Relaxed structures from a DFT study of these cases:
- Ge in place of one Ti atom 1.0 Å below the Si-terminated C54-TiSi2(111) surface; axes a < b < c
- Ge in place of one Ti atom 1.8 Å below the Si-terminated C54-TiSi2(111) surface; axes a < b < c
- Ge in place of one Ti atom 4.7 Å below the Si-terminated C54-TiSi2(111) surface; axes a < b < c

They can include metastable forms, forms that only their symmetry keeps from distorting, and reference structures, such as a clean host or a free molecule. Many lattices were held, and may come from another functional. Learned potentials proposed many of the starting structures, and made any amorphous part.

A slab (1 Ge, 36 Si and 17 Ti atoms), relaxed in rev-vdW-DF2 with the first 15 atoms held:
54
Lattice="7.6399 0 0 -3.5942 8.9087 0 0 0 24.4" pbc="T T F"
Si 1.923 2.756 5.5
Si -1.822 5.725 5.5
Si 2.073 8.695 5.5
Si 4.988 2.775 6.434
Si 1.243 5.744 6.434
Si -2.502 8.714 6.434
Ti 3.425 0.784 6.756
Ti -0.319 3.754 6.756
Ti 3.576 6.724 6.756
Ti 6.49 0.804 7.689
Ti 2.746 3.773 7.689
Ti -0.999 6.743 7.689
Si 1.183 1.783 8.011
Si 5.079 4.752 8.011
Si 1.334 7.722 8.011
Si 4.262 1.827 8.928
Si 0.518 4.794 8.923
Si 4.407 7.781 8.929
Si -1.097 2.854 9.214
Si 2.791 5.832 9.208
Si -0.947 8.806 9.21
Si 1.947 2.841 10.14
Si -1.794 5.817 10.133
Si 2.1 8.799 10.146
Ti 0.395 0.861 10.543
Ti 4.28 3.842 10.488
Ti 0.536 6.802 10.498
Ti 3.435 0.9 11.428
Ti -0.306 3.869 11.417
Ti 3.582 6.866 11.414
Si 5.788 1.82 11.732
Si 2.034 4.818 11.696
Si -1.725 7.78 11.676
Si 1.251 1.935 12.749
Si 5.134 4.912 12.681
Si 1.404 7.871 12.693
Si 3.53 2.986 12.93
Si -0.233 5.915 12.991
Si 3.735 8.876 13.13
Si -1.122 3.043 13.706
Si 2.819 5.954 13.676
Si -0.922 8.796 13.724
Ti 4.931 0.984 14.33
Ti 1.264 4.009 14.316
Ti -2.47 6.851 14.382
Ti 4.414 3.949 15.119
Ti 0.672 6.973 15.126
Si 2.63 2.07 15.228
Si 3.072 8.239 15.444
Si -0.893 4.997 15.546
Si -0.814 2.587 15.968
Si 2.896 5.847 16.017
Si -0.892 8.752 16.125
Ge 0.425 0.605 17.062

A slab (1 Ge, 36 Si and 17 Ti atoms), relaxed in rev-vdW-DF2 with the first 15 atoms held:
54
Lattice="7.6399 0 0 -3.5942 8.9087 0 0 0 24.4" pbc="T T F"
Si 1.923 2.756 5.5
Si -1.822 5.725 5.5
Si 2.073 8.695 5.5
Si 4.988 2.775 6.434
Si 1.243 5.744 6.434
Si -2.502 8.714 6.434
Ti 3.425 0.784 6.756
Ti -0.319 3.754 6.756
Ti 3.576 6.724 6.756
Ti 6.49 0.804 7.689
Ti 2.746 3.773 7.689
Ti -0.999 6.743 7.689
Si 1.183 1.783 8.011
Si 5.079 4.752 8.011
Si 1.334 7.722 8.011
Si 4.258 1.83 8.929
Si 0.51 4.799 8.937
Si 4.416 7.765 8.929
Si -1.103 2.857 9.221
Si 2.791 5.831 9.213
Si -0.947 8.788 9.213
Si 1.949 2.859 10.128
Si -1.799 5.835 10.147
Si 2.101 8.79 10.137
Ti 0.4 0.863 10.512
Ti 4.289 3.835 10.514
Ti 0.548 6.806 10.53
Ti 3.438 0.9 11.397
Ti -0.318 3.868 11.436
Ti 3.571 6.868 11.42
Si 5.788 1.831 11.689
Si 2.04 4.795 11.724
Si -1.716 7.78 11.751
Si 1.275 1.94 12.704
Si 5.169 4.858 12.724
Si 1.379 7.965 12.792
Si 7.319 0.01 12.966
Si 3.529 2.966 12.965
Si -0.211 5.914 12.992
Si 2.847 5.899 13.715
Si -1.089 2.86 13.793
Si -0.805 8.866 13.77
Ti -2.478 6.894 14.324
Ti 1.288 3.944 14.356
Ti 0.536 1.026 15.148
Ti 4.443 3.928 15.167
Ti 0.646 6.988 15.16
Si 2.891 8.095 15.29
Si 2.873 1.971 15.352
Si -0.943 5.129 15.464
Si 2.824 5.724 16.066
Si -0.855 2.9 16.19
Si -1.163 8.517 16.153
Ge 4.976 0.897 16.656

A slab (1 Ge, 36 Si and 17 Ti atoms), relaxed in rev-vdW-DF2 with the first 15 atoms held:
54
Lattice="7.6399 0 0 -3.5942 8.9087 0 0 0 24.4" pbc="T T F"
Si 1.923 2.756 5.5
Si -1.822 5.725 5.5
Si 2.073 8.695 5.5
Si 4.988 2.775 6.434
Si 1.243 5.744 6.434
Si -2.502 8.714 6.434
Ti 3.425 0.784 6.756
Ti -0.319 3.754 6.756
Ti 3.576 6.724 6.756
Ti 6.49 0.804 7.689
Ti 2.746 3.773 7.689
Ti -0.999 6.743 7.689
Si 1.183 1.783 8.011
Si 5.079 4.752 8.011
Si 1.334 7.722 8.011
Si 4.254 1.836 8.929
Si 0.509 4.793 8.934
Si 4.415 7.765 8.927
Si -1.101 2.857 9.221
Si 2.788 5.827 9.215
Si -0.95 8.791 9.211
Si 1.946 2.871 10.142
Si 2.106 8.79 10.128
Si -1.805 5.831 10.152
Ti 0.407 0.864 10.514
Ti 4.29 3.839 10.527
Ti 0.543 6.798 10.512
Ti 3.429 0.916 11.399
Ti -0.312 3.871 11.439
Ti 3.571 6.877 11.411
Si 5.791 1.833 11.67
Si -1.719 7.776 11.739
Si 2.06 4.802 11.77
Si 1.289 1.932 12.732
Si 1.344 7.972 12.694
Si 5.155 4.852 12.752
Si 3.493 2.989 12.987
Si -0.218 5.939 13
Si 3.724 8.895 13.002
Si 2.768 6.104 13.724
Si -0.908 8.897 13.737
Si -1.026 2.865 13.772
Ti 1.31 4.014 14.329
Ti -2.463 6.894 14.332
Ti 0.556 1.065 15.143
Ti 0.682 7.153 15.145
Ge 4.783 1.073 15.214
Ti 4.483 3.852 15.201
Si -0.887 5.212 15.513
Si 3.096 8.051 15.644
Si 2.584 2.333 15.875
Si 2.873 5.702 16.045
Si -0.783 2.973 16.166
Si -1.112 8.704 16.157

A slab (1 Ge, 36 Si and 17 Ti atoms), relaxed in rev-vdW-DF2 with the first 15 atoms held:
54
Lattice="7.6399 0 0 -3.5942 8.9087 0 0 0 24.4" pbc="T T F"
Si 1.923 2.756 5.5
Si -1.822 5.725 5.5
Si 2.073 8.695 5.5
Si 4.988 2.775 6.434
Si 1.243 5.744 6.434
Si -2.502 8.714 6.434
Ti 3.425 0.784 6.756
Ti -0.319 3.754 6.756
Ti 3.576 6.724 6.756
Ti 6.49 0.804 7.689
Ti 2.746 3.773 7.689
Ti -0.999 6.743 7.689
Si 1.183 1.783 8.011
Si 5.079 4.752 8.011
Si 1.334 7.722 8.011
Si 4.332 1.925 8.798
Si 0.514 4.836 8.927
Si 4.418 7.737 8.956
Si -1.021 8.817 9.058
Si 2.814 5.816 9.239
Si -1.065 2.862 9.251
Si 1.853 3.025 10.077
Si -1.794 5.843 10.145
Si 2.228 8.739 10.114
Ti 0.414 0.898 10.527
Ti 4.314 3.805 10.55
Ti 0.578 6.836 10.557
Ge 3.314 0.898 11.198
Ti -0.258 3.927 11.44
Ti 3.64 6.846 11.445
Si 2.117 4.797 11.8
Si -1.656 7.687 11.838
Si 5.835 1.85 11.862
Si 1.182 2.003 12.758
Si 5.236 4.922 12.756
Si 1.55 7.807 12.822
Si 3.65 2.99 13.049
Si -0.129 5.94 13.047
Si 3.757 8.887 13.008
Si -0.95 3.059 13.799
Si 2.969 5.941 13.808
Si 2.871 0.026 13.902
Ti 1.417 3.955 14.439
Ti -2.328 6.965 14.384
Ti 5.201 1.019 14.481
Ti 0.622 1.029 15.143
Ti 4.515 4.035 15.207
Ti 0.758 7.007 15.205
Si 2.947 2.066 15.498
Si 3.093 8.043 15.546
Si -0.816 5.118 15.563
Si -0.945 2.775 16.142
Si 2.877 5.721 16.169
Si -0.9 8.652 16.278
